Relaxed structures from a DFT study of HfCl4 adsorbed on Ge(111), with one Cl on each top Ge atom

They can include metastable forms and reference structures, such as a clean host or a free molecule. Learned potentials proposed many of the starting structures, and made any amorphous part.

A slab (Cl13Ge54H9Hf), relaxed in r2SCAN+rVV10 with the first 27 atoms held:
77
Lattice="11.9997 0 0 -5.9999 10.3921 0 0 0 32" pbc="T T F"
H 0 0 5
H 4 0 5
H 8 0 5
H -2 3.464 5
H 2 3.464 5
H 6 3.464 5
H -4 6.928 5
H 0 6.928 5
H 4 6.928 5
Ge 0 0 6.541
Ge 4 0 6.541
Ge 8 0 6.541
Ge -2 3.464 6.541
Ge 2 3.464 6.541
Ge 6 3.464 6.541
Ge -4 6.928 6.541
Ge 0 6.928 6.541
Ge 4 6.928 6.541
Ge 0 2.309 7.357
Ge 4 2.309 7.357
Ge 8 2.309 7.357
Ge -2 5.773 7.357
Ge 2 5.773 7.357
Ge 6 5.773 7.357
Ge -4 9.237 7.357
Ge 0 9.237 7.357
Ge 4 9.237 7.357
Ge 0.003 2.307 9.793
Ge 4.003 2.307 9.792
Ge 8.002 2.307 9.793
Ge -1.997 5.771 9.794
Ge 2.003 5.77 9.793
Ge 6.003 5.77 9.793
Ge -3.996 9.235 9.793
Ge 0.003 9.235 9.793
Ge 4.003 9.235 9.793
Ge 2.005 1.152 10.614
Ge 6.004 1.152 10.614
Ge 10.005 1.152 10.612
Ge 0.005 4.615 10.616
Ge 4.005 4.614 10.614
Ge 8.005 4.615 10.616
Ge -1.995 8.079 10.616
Ge 2.004 8.079 10.611
Ge 6.005 8.079 10.611
Ge 2.008 1.151 13.062
Ge 6.005 1.151 13.063
Ge 10.006 1.151 13.059
Ge 0.006 4.614 13.066
Ge 4.006 4.612 13.062
Ge 8.007 4.614 13.066
Ge -1.993 8.078 13.066
Ge 2.005 8.077 13.059
Ge 6.008 8.078 13.059
Ge -1.992 3.457 13.843
Ge 2.008 3.459 13.843
Ge 6.008 3.459 13.843
Ge -3.993 6.923 13.843
Ge 0.009 6.923 13.843
Ge 4.008 6.922 13.831
Ge -5.992 10.386 13.832
Ge -1.992 10.386 13.843
Ge 2.008 10.386 13.833
Cl -1.988 3.441 15.998
Cl 2.012 3.457 15.997
Cl 6.013 3.456 15.997
Cl -3.998 6.926 15.997
Cl 0.025 6.927 15.997
Cl 4.013 6.917 15.987
Cl -5.987 10.384 15.988
Cl -1.988 10.383 15.997
Cl 2.012 10.383 15.989
Cl 2.142 8.105 18.943
Cl 5.914 8.12 18.932
Cl 10.014 0.988 18.951
Hf 4.026 9.198 19.687
Cl 4.034 9.186 21.986

A slab (Cl13Ge54H9Hf), relaxed in r2SCAN+rVV10 with the first 27 atoms held:
77
Lattice="11.9997 0 0 -5.9999 10.3921 0 0 0 32" pbc="T T F"
H 0 0 5
H 4 0 5
H 8 0 5
H -2 3.464 5
H 2 3.464 5
H 6 3.464 5
H -4 6.928 5
H 0 6.928 5
H 4 6.928 5
Ge 0 0 6.541
Ge 4 0 6.541
Ge 8 0 6.541
Ge -2 3.464 6.541
Ge 2 3.464 6.541
Ge 6 3.464 6.541
Ge -4 6.928 6.541
Ge 0 6.928 6.541
Ge 4 6.928 6.541
Ge 0 2.309 7.357
Ge 4 2.309 7.357
Ge 8 2.309 7.357
Ge -2 5.773 7.357
Ge 2 5.773 7.357
Ge 6 5.773 7.357
Ge -4 9.237 7.357
Ge 0 9.237 7.357
Ge 4 9.237 7.357
Ge 0.003 2.307 9.794
Ge 4.003 2.305 9.793
Ge 8.002 2.307 9.794
Ge -1.997 5.772 9.794
Ge 2.002 5.771 9.793
Ge 6.003 5.771 9.793
Ge -3.995 9.236 9.793
Ge 0.001 9.236 9.793
Ge 4.003 9.236 9.793
Ge 2.004 1.152 10.618
Ge 6.005 1.152 10.618
Ge 10.004 1.152 10.616
Ge 0.004 4.616 10.616
Ge 4.004 4.614 10.609
Ge 8.005 4.616 10.616
Ge -1.996 8.08 10.618
Ge 2.003 8.081 10.609
Ge 6.006 8.081 10.609
Ge 2.006 1.151 13.069
Ge 6.006 1.151 13.068
Ge 10.006 1.151 13.065
Ge 0.006 4.615 13.065
Ge 4.006 4.61 13.055
Ge 8.006 4.615 13.065
Ge -1.994 8.079 13.069
Ge 2.001 8.082 13.055
Ge 6.011 8.082 13.055
Ge -1.993 3.46 13.843
Ge 2.007 3.461 13.844
Ge 6.007 3.461 13.844
Ge -3.994 6.923 13.844
Ge 0.009 6.923 13.844
Ge 4.007 6.924 13.807
Ge -5.994 10.387 13.844
Ge -1.992 10.388 13.847
Ge 2.008 10.387 13.844
Cl -1.989 3.457 15.997
Cl 2.024 3.472 15.998
Cl 6 3.472 15.998
Cl 0.031 6.924 15.998
Cl 4.015 6.923 15.967
Cl 7.993 6.924 15.998
Cl -1.988 10.385 16.002
Cl 2.018 10.368 15.998
Cl 6.005 10.368 15.998
Cl 4.003 4.736 18.945
Cl 2.113 8.01 18.944
Cl 5.893 8.009 18.947
Hf 4.002 6.918 19.68
Cl 4.001 6.918 21.979

A slab (Cl13Ge54H9Hf), relaxed in r2SCAN+rVV10 with the first 27 atoms held:
77
Lattice="11.9997 0 0 -5.9999 10.3921 0 0 0 32" pbc="T T F"
H 0 0 5
H 4 0 5
H 8 0 5
H -2 3.464 5
H 2 3.464 5
H 6 3.464 5
H -4 6.928 5
H 0 6.928 5
H 4 6.928 5
Ge 0 0 6.541
Ge 4 0 6.541
Ge 8 0 6.541
Ge -2 3.464 6.541
Ge 2 3.464 6.541
Ge 6 3.464 6.541
Ge -4 6.928 6.541
Ge 0 6.928 6.541
Ge 4 6.928 6.541
Ge 0 2.309 7.357
Ge 4 2.309 7.357
Ge 8 2.309 7.357
Ge -2 5.773 7.357
Ge 2 5.773 7.357
Ge 6 5.773 7.357
Ge -4 9.237 7.357
Ge 0 9.237 7.357
Ge 4 9.237 7.357
Ge -0.009 2.311 9.799
Ge 3.999 2.306 9.756
Ge 8.012 2.307 9.797
Ge -1.997 5.772 9.791
Ge 1.997 5.78 9.798
Ge 6.005 5.782 9.797
Ge -4.006 9.225 9.798
Ge 0.009 9.226 9.797
Ge 4.005 9.235 9.809
Ge 2.01 1.157 10.561
Ge 5.992 1.158 10.56
Ge 0 4.621 10.627
Ge 4.003 4.602 10.558
Ge 8.006 4.618 10.613
Ge -1.995 8.077 10.615
Ge 10.003 1.143 10.663
Ge 2.013 8.085 10.662
Ge 5.996 8.084 10.673
Ge 2.019 1.165 12.981
Ge 5.981 1.164 12.983
Ge 4.002 4.59 12.977
Ge 10.032 1.155 13.144
Ge 0.009 4.62 13.082
Ge 8.004 4.619 13.06
Ge -1.996 8.081 13.063
Ge 2.025 8.062 13.142
Ge 6 8.083 13.153
Ge 3.995 0.004 13.806
Ge 7.967 0.024 13.801
Ge 2.017 3.453 13.818
Ge 5.998 3.462 13.804
Ge 0.083 0.029 13.876
Ge -1.998 3.476 13.867
Ge 4.02 6.833 13.868
Ge -3.982 6.919 13.865
Ge 0.001 6.932 13.869
Cl 7.217 0.425 15.903
Cl 4.041 6.204 15.928
Cl 0.579 0.32 15.95
Cl 9.984 3.433 16.024
Cl 1.999 3.453 15.966
Cl 6.018 3.485 15.956
Cl -3.951 6.901 16.018
Cl 0.048 6.983 16.032
Cl -2.042 10.366 15.956
Cl 3.831 9.278 16.078
Hf 2.516 9.862 18.005
Cl 6.459 0.168 18.887
Cl 9.997 0.909 19.004
Cl 2.697 7.808 19.03
